Relaxed structures: Fm-3m Rb2O(111) on P3221 SiO2(01-11)

5 cells of Rb2O(111) on 3 of SiO2(01-11), with [10-1] along [2-1-10]; the film is strained by +2.8% and −0.1% in the plane and −1.6% along its normal. The learned potential PET-MAD placed the film on the substrate, for up to three pairs of terminations. DFT then relaxed up to 6 Å on each side of the interface, with the rest of the substrate held and the rest of the film rigid, and the same atoms of each slab alone.

The interface (133 O, 50 Rb and 54 Si atoms), relaxed in r2SCAN+rVV10:
237
Lattice="4.874 0 0 -2.437 20.5212 0 0 0 51.84" pbc="T T F"
O 3.545 5.478 6.622
O 1.108 12.318 6.622
O -1.329 19.159 6.622
O 1.809 3.472 7.421
O -0.628 10.313 7.421
O 1.808 17.153 7.421
Si 2.731 4.816 7.737
Si 0.294 11.656 7.737
Si -2.143 18.496 7.737
O -0.113 1.616 7.887
O 2.324 8.456 7.887
O -0.113 15.297 7.887
Si 1.31 2.265 8.307
Si 3.747 9.106 8.307
Si 1.31 15.946 8.307
O 2.303 0.99 8.435
O -0.134 7.83 8.435
O 2.303 14.671 8.435
O 1.646 5.864 8.525
O -0.791 12.705 8.525
O 1.646 19.545 8.525
Si 3.807 0.562 8.592
Si 1.37 7.403 8.592
Si -1.067 14.243 8.592
O 3.58 4.306 9.094
O 1.143 11.146 9.094
O -1.294 17.987 9.094
O 1.1 2.708 9.867
O 3.537 9.549 9.867
O 1.1 16.389 9.867
O 4.152 0.84 10.538
O 1.715 7.68 10.538
O -0.722 14.52 10.538
Si 3.594 4.703 10.626
Si 1.157 11.543 10.626
Si -1.28 18.384 10.626
O -0.288 5.973 10.909
O 2.149 12.813 10.909
O -0.288 19.654 10.909
Si 0.173 2.236 11.06
Si 2.61 9.077 11.06
Si 0.173 15.917 11.06
O 2.179 5.136 11.261
O -0.258 11.977 11.261
O 2.179 18.817 11.261
O 4.017 3.386 11.488
Si 1.16 6.329 11.48
O 1.58 10.226 11.488
Si -1.277 13.17 11.48
O -0.857 17.067 11.488
Si 1.16 20.01 11.48
O 1.107 1.922 12.315
O 3.544 8.762 12.315
O 1.107 15.603 12.315
O 1.107 6.646 13.056
O -1.33 13.487 13.056
O 1.107 20.327 13.056
Si 1.132 2.183 13.911
Si 3.569 9.024 13.911
Si 1.132 15.864 13.911
O 4.112 5.115 14.059
O 1.675 11.955 14.059
O -0.762 18.796 14.059
O 2.092 3.445 14.231
O -0.345 10.285 14.231
O 2.092 17.125 14.231
Si 0.173 6.402 14.346
Si 2.61 13.243 14.346
Si 0.173 20.083 14.346
O 4.529 2.519 14.461
O 2.092 9.36 14.461
O -0.345 16.2 14.461
O 1.675 0.849 14.633
O -0.762 7.689 14.633
O 1.675 14.53 14.633
Si 3.569 3.78 14.782
Si 1.132 10.621 14.782
Si -1.305 17.461 14.782
O 1.107 6.158 15.637
O -1.33 12.998 15.637
O 1.107 19.839 15.637
O 3.544 4.042 16.377
O 1.107 10.882 16.377
O -1.33 17.723 16.377
Si 1.132 6.419 17.232
Si -1.305 13.259 17.232
Si 1.132 20.1 17.232
O 1.675 2.51 17.38
O -0.762 9.351 17.38
O 1.675 16.191 17.38
O 4.529 0.84 17.553
O 2.092 7.68 17.553
O -0.345 14.521 17.553
Si 2.61 3.797 17.668
Si 0.173 10.638 17.668
Si 2.61 17.478 17.668
O -0.345 6.755 17.783
O 2.092 13.595 17.783
O -0.345 20.436 17.783
O 1.675 5.085 17.955
O -0.762 11.925 17.955
O 1.675 18.765 17.955
Si 1.132 1.176 18.103
Si 3.569 8.016 18.103
Si 1.132 14.857 18.103
O 3.544 3.553 18.958
O 1.107 10.394 18.958
O -1.33 17.234 18.958
O 1.107 1.437 19.699
O 3.544 8.277 19.699
O 1.107 15.118 19.699
Si 3.595 3.854 20.536
O 1.57 6.803 20.522
Si 1.205 10.74 20.53
Si -1.345 17.49 20.559
O 1.536 20.457 20.59
O -0.649 13.604 20.735
O -0.265 5.053 20.768
O 2.252 11.904 20.791
O -0.403 18.771 20.825
Si 0.169 1.058 20.949
Si 2.61 7.947 20.947
O 2.147 4.215 21.115
O -0.246 11.007 21.13
Si 0.241 14.931 21.05
O 2.041 17.861 21.061
O -0.762 16.178 21.282
Si 1.155 5.486 21.388
Si 1.056 19.099 21.417
O 4.153 2.508 21.498
O 1.728 9.348 21.502
Si -1.198 12.302 21.479
O 3.541 7.455 22.137
O 1.116 0.652 22.151
O 1.222 14.725 22.298
O 1.155 5.896 22.925
O -1.239 12.511 23.048
O 1.043 19.472 22.955
Si 1.335 9.596 23.342
Si 3.821 2.787 23.356
O 4.134 4.316 23.525
O 1.541 11.139 23.503
O 2.297 2.422 23.552
O -0.168 9.175 23.605
Si 1.324 1.118 23.694
Si 3.705 7.906 23.696
Si 1.372 14.969 23.921
O -0.116 1.75 24.12
O 2.276 8.55 24.105
O 2.417 16.155 24.19
Si 0.319 5.395 24.283
Si 2.63 12.15 24.313
O -0.489 17.889 24.399
O -0.064 15.302 24.542
Si 0.462 19.206 24.503
O -0.675 6.702 24.591
O 1.831 13.552 24.591
O 1.844 0 24.654
Si -1.09 16.511 25.054
O 1.108 4.874 25.486
O 3.258 11.447 25.539
O 1.577 19.293 25.567
O -1.25 16.446 26.619
Rb -0.356 13.452 26.834
Rb 0.14 0.871 27.233
Rb 0.341 9.631 27.237
Rb 3.384 5.098 27.34
Rb 1.192 17.696 27.552
O 3.459 7.967 28.677
O 0.532 3.653 28.865
O 0.471 12.12 28.982
O 1.097 20.018 29.063
Rb 0.952 6.58 29.309
Rb 3.018 10.629 29.518
Rb 3.066 2.357 29.628
Rb 1.663 14.192 29.682
Rb -1.347 19.09 29.728
Rb 0.792 3.813 31.55
Rb 3.386 7.804 31.491
Rb 0.733 11.796 31.689
Rb 0.989 20.219 31.741
Rb -1.435 16.134 31.787
O 3.349 2.36 32.577
O 0.912 6.465 32.577
O 3.349 10.569 32.577
O 0.912 14.673 32.577
O -1.525 18.777 32.577
Rb 0.912 0.992 33.528
Rb 3.349 5.096 33.528
Rb 0.912 9.201 33.528
Rb -1.525 13.305 33.528
Rb 0.912 17.409 33.528
Rb 3.349 2.36 35.433
Rb 0.912 6.464 35.433
Rb 3.349 10.568 35.433
Rb 0.912 14.673 35.433
Rb -1.525 18.777 35.433
O 0.912 0.992 36.386
O 3.349 5.096 36.386
O 0.912 9.201 36.386
O -1.525 13.305 36.386
O 0.912 17.409 36.386
Rb 0.912 3.729 37.336
Rb 3.349 7.833 37.336
Rb 0.912 11.937 37.336
Rb -1.525 16.041 37.336
Rb 0.912 20.145 37.336
Rb 0.912 0.992 39.241
Rb 3.349 5.096 39.241
Rb 0.912 9.2 39.241
Rb -1.525 13.304 39.241
Rb 0.912 17.409 39.241
O 0.912 3.728 40.194
O 3.349 7.833 40.194
O 0.912 11.937 40.194
O -1.525 16.041 40.194
O 0.912 20.145 40.194
Rb 3.35 2.34 41.143
Rb 0.913 6.444 41.143
Rb 3.35 10.548 41.143
Rb 0.913 14.652 41.143
Rb -1.524 18.756 41.143
Rb 0.918 3.668 43.08
Rb 3.355 7.772 43.08
Rb 0.918 11.876 43.08
Rb -1.519 15.98 43.08
Rb 0.918 20.085 43.08
O 3.349 2.312 44.008
O 0.912 6.416 44.008
O 3.349 10.521 44.008
O 0.912 14.625 44.008
O -1.525 18.729 44.008
Rb 0.915 0.9 45.153
Rb 3.352 5.004 45.153
Rb 0.915 9.108 45.153
Rb -1.522 13.212 45.153
Rb 0.915 17.317 45.153

The strained slab of Fm-3m Rb2O(111) alone (25 O and 50 Rb atoms), relaxed in r2SCAN+rVV10:
75
Lattice="4.874 0 0 -2.437 20.5212 0 0 0 30.72" pbc="T T F"
Rb 0.956 1.063 6.683
Rb 3.393 5.167 6.683
Rb 0.956 9.271 6.683
Rb -1.481 13.376 6.683
Rb 0.956 17.48 6.683
O 0.955 3.753 7.758
O 3.392 7.857 7.758
O 0.955 11.962 7.758
O -1.482 16.066 7.758
O 0.955 20.17 7.758
Rb 3.393 2.391 8.683
Rb 0.956 6.495 8.683
Rb 3.393 10.599 8.683
Rb 0.955 14.704 8.683
Rb -1.482 18.808 8.683
Rb 0.955 3.722 10.606
Rb 3.392 7.826 10.606
Rb 0.955 11.93 10.606
Rb -1.482 16.035 10.606
Rb 0.955 20.139 10.606
O 3.392 2.337 11.551
O 0.955 6.441 11.551
O 3.392 10.546 11.551
O 0.954 14.65 11.551
O -1.482 18.754 11.551
Rb 0.954 0.969 12.502
Rb 3.391 5.073 12.502
Rb 0.954 9.178 12.502
Rb -1.483 13.282 12.502
Rb 0.954 17.386 12.502
Rb 3.391 2.337 14.407
Rb 0.955 6.441 14.407
Rb 3.391 10.545 14.407
Rb 0.955 14.649 14.407
Rb -1.482 18.753 14.407
O 0.955 0.969 15.36
O 3.392 5.073 15.36
O 0.955 9.177 15.36
O -1.482 13.282 15.36
O 0.955 17.386 15.36
Rb 0.954 3.705 16.311
Rb 3.391 7.809 16.311
Rb 0.954 11.914 16.311
Rb -1.483 16.018 16.311
Rb 0.954 20.122 16.311
Rb 0.955 0.969 18.215
Rb 3.392 5.073 18.215
Rb 0.954 9.177 18.215
Rb -1.482 13.281 18.215
Rb 0.955 17.385 18.215
O 0.955 3.705 19.168
O 3.391 7.809 19.168
O 0.955 11.914 19.168
O -1.482 16.018 19.168
O 0.955 20.122 19.168
Rb 3.392 2.316 20.117
Rb 0.955 6.421 20.117
Rb 3.392 10.525 20.117
Rb 0.955 14.629 20.117
Rb -1.482 18.733 20.117
Rb 0.96 3.644 22.054
Rb 3.397 7.749 22.054
Rb 0.96 11.853 22.054
Rb -1.477 15.957 22.054
Rb 0.96 20.061 22.054
O 3.391 2.289 22.982
O 0.954 6.393 22.982
O 3.391 10.497 22.982
O 0.954 14.602 22.982
O -1.483 18.706 22.982
Rb 0.957 0.876 24.127
Rb 3.394 4.981 24.127
Rb 0.957 9.085 24.127
Rb -1.48 13.189 24.127
Rb 0.957 17.293 24.127
